Relaxed point defects in Zr3PbO (Cmcm)

Each is one defect in a periodic cell, named by the atoms that it adds and removes. Nearby atoms may have rearranged, and its site needn't be the most stable one. Unless it was free, the lattice is the bulk crystal's, which may come from another functional.

One interstitial S atom (O14Pb14SZr42), relaxed in r2SCAN with the lattice free:
71
Lattice="0.0025 0.047 9.1373 -12.6089 5.7494 0.0247 25.1835 -23.0722 -0.1084" pbc="T T T"
O 12.628 -17.337 -0.079
O 10.767 -11.516 -0.046
O -3.572 -0.032 -0.001
Zr 17.991 -18.729 0.244
Zr 12.549 -13.014 0.242
Zr 7.27 -7.223 0.22
Zr 8.899 -12.997 0.296
Zr 3.631 -7.234 0.296
Zr -1.755 -1.462 0.323
Zr -10.761 4.314 0.336
Zr 1.794 -5.227 2.037
Pb 10.734 -14.464 2.139
Zr 10.798 -10.989 2.134
Pb 5.514 -8.652 2.141
Pb 19.726 -20.2 2.187
Zr 12.617 -16.79 2.175
Zr 16.228 -16.748 2.189
Pb 14.401 -14.352 2.193
Zr 7.176 -11.09 2.201
Zr 5.45 -5.331 2.204
Pb 9.017 -8.617 2.252
Pb 0.048 -2.803 2.266
Zr -3.596 0.463 2.28
Pb -8.963 2.905 2.304
Zr 8.916 -13.099 4.108
Zr 12.426 -12.977 4.062
O 10.46 -11.668 4.106
Zr 3.817 -7.347 4.079
Zr 17.993 -18.682 4.161
Zr 7.249 -7.157 4.174
Zr -1.768 -1.44 4.209
Zr -10.765 4.406 4.249
O 12.561 -17.281 4.437
O 7.285 -11.532 4.432
S 2.033 -5.698 4.448
O 16.228 -17.253 4.478
O 5.422 -5.75 4.523
O -3.55 -0.006 4.583
Zr 23.384 -21.584 4.783
Zr 14.428 -15.854 4.79
Zr 5.411 -10.077 4.816
Zr 9.039 -10.075 4.866
Zr 0.117 -4.084 4.928
Zr 3.882 -4.127 4.946
Zr -5.333 1.41 4.918
O 12.38 -11.744 5.728
Zr 16.24 -17.758 6.747
Zr 7.247 -11.914 6.744
Pb 21.602 -20.187 6.775
Pb 12.605 -14.562 6.787
Pb 3.585 -8.615 6.766
Pb 7.212 -8.645 6.754
Zr 5.454 -6.224 6.824
Zr 0.038 -0.478 6.835
Zr 1.663 -6.264 6.881
Pb -1.797 -2.909 6.853
Pb 1.907 -2.855 6.852
Zr -3.573 -0.483 6.855
Pb -7.046 2.954 6.927
Zr 10.768 -12.017 6.952
Zr 23.408 -21.639 8.691
Zr 14.438 -15.84 8.732
Zr 5.4 -10.053 8.688
Zr 8.947 -10.027 8.745
Zr 3.698 -4.273 8.736
Zr 0.053 -4.23 8.808
Zr -5.349 1.446 8.865
O 1.826 -5.746 9.025
O 16.239 -17.251 9.052
O 7.167 -11.495 9.056
O 5.447 -5.742 9.076
